Relaxed structures from a DFT study of these cases:
- a 2-atom Mo cluster on θ-TaN(0001), with a full layer of NH in the places of the next N
- a single Mo adatom on θ-TaN(0001), with a full layer of NH in the places of the next N
- a 3-atom Mo cluster on θ-TaN(0001), with a full layer of NH in the places of the next N
- a 4-atom Mo cluster on θ-TaN(0001), with a full layer of NH in the places of the next N
- a 5-atom Mo cluster on θ-TaN(0001), with a full layer of NH in the places of the next N
- a 6-atom Mo cluster on θ-TaN(0001), with a full layer of NH in the places of the next N

They can include metastable forms and reference structures, such as a clean host or a free molecule. Learned potentials proposed many of the starting structures, and made any amorphous part.

A slab (H12Mo6N48Ta48, net moment 3.7 μB), relaxed in r2SCAN+rVV10 with the first 36 atoms held:
114
Lattice="10.1499 0 0 -5.0749 8.79 0 0 0 29.4" pbc="T T F"
Ta 0 0 2
Ta 5.075 0 2
Ta 2.537 1.465 2
Ta 7.612 1.465 2
Ta 0 2.93 2
Ta 5.075 2.93 2
Ta -2.538 4.395 2
Ta 2.537 4.395 2
Ta 0 5.86 2
Ta 5.075 5.86 2
Ta -2.538 7.325 2
Ta 2.537 7.325 2
N 3.383 0 3.44
N 8.458 0 3.44
N 0.846 1.465 3.44
N 5.921 1.465 3.44
N -1.692 2.93 3.44
N 3.383 2.93 3.44
N 0.846 4.395 3.44
N 5.921 4.395 3.44
N -1.692 5.86 3.44
N 3.383 5.86 3.44
N -4.229 7.325 3.44
N 0.846 7.325 3.44
Ta 0 0 4.88
Ta 5.075 0 4.88
Ta 2.537 1.465 4.88
Ta 7.612 1.465 4.88
Ta 0 2.93 4.88
Ta 5.075 2.93 4.88
Ta -2.538 4.395 4.88
Ta 2.537 4.395 4.88
Ta 0 5.86 4.88
Ta 5.075 5.86 4.88
Ta -2.538 7.325 4.88
Ta 2.537 7.325 4.88
N 3.383 -0.001 6.317
N 8.458 0.001 6.316
N 0.845 1.463 6.315
N 5.917 1.469 6.322
N 3.388 2.93 6.32
N 8.456 2.931 6.318
N 0.848 4.395 6.315
N 5.92 4.395 6.325
N -1.694 5.859 6.317
N 3.388 5.86 6.32
N 0.845 7.327 6.315
N 5.917 7.321 6.322
Ta 5.071 0.003 7.768
Ta 2.538 1.466 7.763
Ta 7.607 1.465 7.766
Ta 0.001 2.929 7.756
Ta 5.078 2.935 7.787
Ta 2.544 4.395 7.765
Ta 7.609 4.395 7.766
Ta 0.001 5.861 7.756
Ta 5.079 5.855 7.787
Ta -2.543 7.325 7.766
Ta 2.538 7.324 7.763
Ta 5.071 8.787 7.769
N 8.45 0.014 9.183
N 0.836 1.468 9.174
N 5.911 1.474 9.195
N 3.389 2.936 9.189
N 8.46 2.922 9.177
N 0.855 4.395 9.17
N 5.939 4.395 9.231
N -1.69 5.868 9.176
N 3.389 5.855 9.19
N 0.836 7.322 9.174
N 5.911 7.317 9.195
N -1.7 8.776 9.184
Ta 5.06 0.013 10.642
Ta 2.522 1.452 10.625
Ta 7.592 1.452 10.642
Ta 0.048 2.93 10.617
Ta -2.43 4.395 10.61
Ta 2.521 4.395 10.637
Ta 0.048 5.86 10.618
Ta -2.558 7.338 10.642
Ta 2.522 7.338 10.625
Ta 5.061 8.778 10.642
Ta 5.028 2.944 10.716
Ta 5.028 5.846 10.716
N 3.374 0.004 11.878
N 0.837 1.444 11.886
N 3.3 2.889 11.886
N 3.3 5.902 11.885
N 0.837 7.347 11.887
N 3.374 8.786 11.878
N 5.912 1.487 12.019
N -1.602 2.829 11.988
N 0.784 4.395 12.031
N -1.602 5.961 11.989
N 5.911 7.303 12.02
N 5.318 4.396 12.389
H -0.945 2.238 12.531
H -0.942 6.551 12.529
H 1.527 4.394 12.739
H 8.396 0.002 12.891
H 5.722 0.962 12.874
H 0.955 1.494 12.895
H 3.298 2.79 12.895
H 3.299 6 12.894
H 0.956 7.296 12.895
H -4.431 7.829 12.875
H -1.754 8.789 12.891
H 4.488 4.396 12.976
Mo 6.869 3.17 13.091
Mo 6.869 5.62 13.092
Mo -0.91 4.395 13.568
Mo 8.293 3.026 15.275
Mo -1.854 5.759 15.277
Mo 6.468 4.393 15.502

A slab (H12Mo6N48Ta48), relaxed in RPBE with the first 36 atoms held:
114
Lattice="10.1499 0 0 -5.0749 8.79 0 0 0 29.4" pbc="T T F"
Ta 0 0 2
Ta 5.075 0 2
Ta 2.537 1.465 2
Ta 7.612 1.465 2
Ta 0 2.93 2
Ta 5.075 2.93 2
Ta -2.538 4.395 2
Ta 2.537 4.395 2
Ta 0 5.86 2
Ta 5.075 5.86 2
Ta -2.538 7.325 2
Ta 2.537 7.325 2
N 3.383 0 3.44
N 8.458 0 3.44
N 0.846 1.465 3.44
N 5.921 1.465 3.44
N -1.692 2.93 3.44
N 3.383 2.93 3.44
N 0.846 4.395 3.44
N 5.921 4.395 3.44
N -1.692 5.86 3.44
N 3.383 5.86 3.44
N -4.229 7.325 3.44
N 0.846 7.325 3.44
Ta 0 0 4.88
Ta 5.075 0 4.88
Ta 2.537 1.465 4.88
Ta 7.612 1.465 4.88
Ta 0 2.93 4.88
Ta 5.075 2.93 4.88
Ta -2.538 4.395 4.88
Ta 2.537 4.395 4.88
Ta 0 5.86 4.88
Ta 5.075 5.86 4.88
Ta -2.538 7.325 4.88
Ta 2.537 7.325 4.88
N 8.457 0.001 6.338
N 0.845 1.463 6.336
N 5.917 1.468 6.343
N 3.388 2.93 6.341
N 8.456 2.931 6.34
N 0.848 4.395 6.337
N 5.92 4.395 6.345
N -1.694 5.859 6.34
N 3.388 5.86 6.341
N 0.845 7.327 6.336
N 5.917 7.322 6.343
N -1.693 8.789 6.338
Ta 5.071 0.003 7.812
Ta 2.538 1.467 7.806
Ta 7.607 1.466 7.811
Ta 0 2.93 7.801
Ta 5.079 2.935 7.832
Ta 2.545 4.395 7.808
Ta 7.608 4.395 7.812
Ta 0 5.86 7.801
Ta 5.079 5.855 7.832
Ta -2.543 7.324 7.811
Ta 2.538 7.324 7.806
Ta 5.071 8.787 7.812
N 8.449 0.015 9.248
N 0.836 1.469 9.238
N 8.459 2.926 9.244
N 0.854 4.395 9.235
N -1.691 5.864 9.244
N 0.836 7.321 9.238
N -1.701 8.775 9.248
N 5.91 1.474 9.259
N 3.391 2.936 9.255
N 5.941 4.395 9.293
N 3.391 5.854 9.255
N 5.91 7.316 9.259
Ta 5.059 0.012 10.725
Ta 2.523 1.452 10.706
Ta 7.59 1.457 10.732
Ta 0.046 2.933 10.707
Ta -2.439 4.395 10.707
Ta 2.524 4.395 10.721
Ta 0.046 5.857 10.707
Ta -2.56 7.333 10.732
Ta 2.522 7.338 10.706
Ta 5.059 8.778 10.726
Ta 5.037 2.948 10.812
Ta 5.037 5.843 10.812
N 3.373 0.006 11.982
N 0.838 1.442 11.992
N 3.3 2.887 11.992
N 3.3 5.903 11.992
N 0.838 7.348 11.992
N 3.373 8.784 11.982
N 5.909 1.48 12.135
N -1.607 2.832 12.107
N 0.78 4.395 12.145
N -1.607 5.958 12.108
N 5.909 7.31 12.135
N 5.318 4.395 12.533
H -0.929 2.262 12.658
H -0.93 6.53 12.659
H 1.553 4.395 12.827
H 8.401 0.002 13
H 5.72 0.951 12.993
H 0.955 1.486 13.005
H 3.29 2.786 13.005
H 3.29 6.004 13.005
H 0.955 7.304 13.005
H -4.43 7.838 12.994
H -1.749 8.788 13
H 4.484 4.395 13.125
Mo 6.875 3.163 13.241
Mo 6.875 5.626 13.241
Mo -0.897 4.396 13.779
Mo 8.288 3.008 15.47
Mo -1.86 5.78 15.471
Mo 6.451 4.395 15.701
